Relaxed point defects in KCdF3 (Pnma)

Each is one defect in a periodic cell, named by the atoms that it adds and removes. Nearby atoms may have rearranged, and its site needn't be the most stable one. Unless it was free, the lattice is the bulk crystal's, which may come from another functional.

One interstitial H atom (Cd24F72HK24, charge +1), loosely relaxed in r2SCAN+rVV10:
121
Lattice="6.1831 -10.532 0 6.1831 10.532 0 0 0 13.7057" pbc="T T T"
F 3.908 -2.668 0.535
Cd 1.494 0.876 0.484
F 3.907 4.423 0.534
F 3.96 -6.179 0.613
Cd 7.627 -6.123 0.568
Cd 7.622 -2.625 0.564
F 10.142 -2.599 0.613
Cd 7.637 0.878 0.568
F 10.139 0.876 0.62
Cd 7.623 4.379 0.563
Cd 7.626 7.878 0.568
F 3.809 0.875 0.685
F 6.233 -0.861 1.127
F 6.232 2.616 1.126
F 6.384 -7.999 1.246
F 6.238 -4.383 1.168
F 6.238 6.135 1.168
F 6.383 9.752 1.247
F 8.229 -6.124 2.647
F 2.048 -2.65 2.647
K 4.089 -1.113 2.555
K 4.085 2.869 2.556
K 3.967 -4.448 2.696
F 8.193 -2.597 2.654
K 10.159 -0.856 2.708
F 8.175 0.879 2.669
K 10.165 2.609 2.707
F 8.195 4.348 2.653
K 3.973 6.202 2.699
F 2.61 0.877 3.365
H 3.587 0.879 3.834
K 7.074 -4.387 4.144
K 7.079 6.144 4.144
K 7.087 -7.858 4.168
F 5.131 -6.161 4.175
F 5.121 -2.674 4.201
K 0.905 -0.917 4.17
K 7.029 -0.874 4.152
F 4.763 0.876 4.16
F 11.376 0.876 4.159
K 7.028 2.634 4.153
F 5.122 4.432 4.202
F 5.132 7.917 4.175
F 9.298 -0.859 5.633
F 9.298 2.614 5.633
F 3.134 -4.393 5.661
F 9.316 -4.385 5.659
F 3.175 -0.856 5.723
F 3.175 2.61 5.722
F 7.004 -6.146 6.24
F 6.985 -2.623 6.235
Cd 10.686 -2.627 6.25
F 6.878 0.877 6.189
Cd 10.706 0.878 6.226
F 6.984 4.38 6.236
F 7.002 7.902 6.241
Cd 4.504 -6.149 6.25
Cd 4.511 -2.646 6.287
F 0.842 0.877 6.254
Cd 4.511 4.402 6.286
Cd 4.502 0.878 6.429
F 5.325 -7.906 7.418
F 5.337 -4.401 7.441
Cd 7.803 -4.384 7.432
Cd 7.797 -0.875 7.422
F 11.506 -0.87 7.418
Cd 7.798 2.631 7.423
Cd 7.801 6.14 7.433
F 5.335 6.156 7.441
Cd 1.611 -0.886 7.456
F 5.344 -0.898 7.5
Cd 1.612 2.64 7.455
F 5.346 2.655 7.498
F 2.998 -2.639 8.042
F 9.18 -2.624 8.006
F 9.158 0.877 7.974
F 2.998 4.393 8.041
F 9.181 4.381 8.009
F 2.975 0.876 8.132
F 7.169 -7.883 9.523
K 5.245 -6.143 9.53
F 7.201 -4.387 9.513
F 0.985 -0.892 9.525
F 7.227 -0.869 9.514
K 11.419 0.878 9.526
F 7.229 2.625 9.515
F 7.201 6.14 9.514
K 5.245 7.899 9.528
K 5.271 -2.64 9.562
K 5.307 0.88 9.61
K 5.275 4.395 9.562
K 2.18 0.878 10.914
K 8.363 -6.131 10.974
F 4.126 -4.4 11.03
K 2.177 -2.644 10.974
K 8.361 -2.628 10.98
F 4.109 -0.875 11.015
F 10.314 -0.877 11.043
K 8.376 0.878 10.997
F 4.109 2.633 11.014
F 10.316 2.633 11.043
K 8.368 4.384 10.982
F 4.125 6.156 11.028
F 6.118 -9.656 12.497
F 6.131 -6.183 12.546
F 6.109 -2.632 12.509
F 6.068 0.877 12.526
F 6.108 4.387 12.509
F 6.129 7.936 12.545
Cd 4.747 -7.916 13.118
Cd 4.745 -4.419 13.092
F 8.444 -4.359 13.097
F 2.284 -0.897 13.075
Cd 4.719 -0.883 13.076
F 8.453 -0.865 13.106
Cd 10.929 -0.863 13.118
Cd 4.718 2.637 13.075
F 8.455 2.619 13.105
F 2.286 2.65 13.075
F 8.444 6.115 13.098
Cd 4.744 6.173 13.092

One interstitial H atom (Cd24F72HK24, atomic moments summing to 0.7 μB), loosely relaxed in r2SCAN+rVV10:
121
Lattice="6.1831 -10.532 0 6.1831 10.532 0 0 0 13.7057" pbc="T T T"
F 3.894 -6.134 0.588
Cd 7.628 -6.147 0.562
F 3.921 -2.636 0.597
Cd 7.63 -2.64 0.586
F 10.104 -2.636 0.597
Cd 1.445 0.876 0.563
F 3.923 0.88 0.596
Cd 7.628 0.87 0.58
F 10.077 0.863 0.589
F 3.922 4.381 0.596
Cd 7.628 4.39 0.58
Cd 7.63 7.901 0.587
F 6.136 -7.901 1.151
F 6.256 -4.403 1.171
F 6.251 -0.884 1.177
F 6.255 2.63 1.161
F 6.251 6.144 1.178
F 6.256 9.663 1.173
H 2.039 2.631 1.637
F 8.249 -6.101 2.69
K 3.997 -4.396 2.698
F 2.056 -2.634 2.669
F 8.239 -2.638 2.668
K 4.01 -0.888 2.702
K 10.179 -0.876 2.699
F 2.067 0.829 2.691
F 8.222 0.87 2.67
K 4.082 2.63 2.744
K 10.159 2.63 2.706
F 8.222 4.389 2.669
K 4.01 6.148 2.702
K 7.099 -7.902 4.155
F 5.147 -6.15 4.182
K 7.083 -4.382 4.156
F 5.143 -2.641 4.184
K 0.9 -0.89 4.156
K 7.096 -0.891 4.154
F 5.167 0.854 4.199
F 11.33 0.878 4.182
K 7.107 2.63 4.169
F 5.167 4.407 4.2
K 7.097 6.151 4.154
F 5.143 7.9 4.184
F 3.164 -4.392 5.674
F 9.345 -4.392 5.676
F 3.161 -0.88 5.676
F 9.347 -0.88 5.673
F 3.171 2.63 5.674
F 9.347 2.63 5.673
Cd 4.542 -6.146 6.265
F 7.021 -6.147 6.251
Cd 4.541 -2.635 6.266
F 7.015 -2.635 6.254
Cd 10.724 -2.637 6.266
F 0.837 0.875 6.251
Cd 4.543 0.872 6.274
F 7.025 0.874 6.263
Cd 10.725 0.874 6.265
Cd 4.543 4.388 6.275
F 7.024 4.386 6.263
F 7.015 7.894 6.254
F 5.358 -7.902 7.448
Cd 7.831 -4.391 7.441
Cd 1.648 -0.882 7.441
Cd 7.835 -0.883 7.444
Cd 1.652 2.63 7.441
Cd 7.839 2.63 7.45
Cd 7.835 6.143 7.445
F 5.357 -4.393 7.45
F 5.357 -0.882 7.457
F 11.539 -0.88 7.451
F 5.358 2.63 7.456
F 5.356 6.142 7.457
F 3.029 -2.635 8.033
F 9.212 -2.638 8.033
F 3.026 0.873 8.039
F 9.215 0.872 8.036
F 3.026 4.386 8.04
F 9.215 4.388 8.037
F 7.219 -7.902 9.516
F 7.22 -4.386 9.519
F 1.036 -0.887 9.519
F 7.226 -0.887 9.523
F 7.227 2.63 9.526
F 7.226 6.148 9.523
K 5.282 -6.144 9.556
K 5.277 -2.637 9.557
K 5.292 0.869 9.557
K 11.465 0.873 9.556
K 5.291 4.391 9.557
K 5.276 7.897 9.557
K 8.381 -6.144 10.975
F 4.127 -4.391 11.031
K 2.186 -2.633 11.003
K 8.37 -2.639 11.003
F 4.135 -0.883 11.034
F 10.311 -0.881 11.031
K 2.197 0.871 10.975
K 8.369 0.869 11
F 4.15 2.629 11.011
F 10.3 2.63 11.011
K 8.369 4.391 11
F 4.136 6.143 11.034
F 6.105 -9.659 12.517
F 6.105 -6.144 12.516
F 6.116 -2.64 12.524
F 6.112 0.873 12.52
F 6.111 4.386 12.519
F 6.116 7.9 12.525
F 2.25 2.63 12.989
Cd 4.7 -7.902 13.092
Cd 4.735 -4.391 13.112
F 8.445 -4.397 13.099
F 2.262 -0.875 13.1
Cd 4.739 -0.881 13.115
F 8.432 -0.889 13.094
Cd 10.917 -0.88 13.112
Cd 4.723 2.63 13.1
F 8.438 2.63 13.089
Cd 4.74 6.141 13.115
F 8.432 6.15 13.094
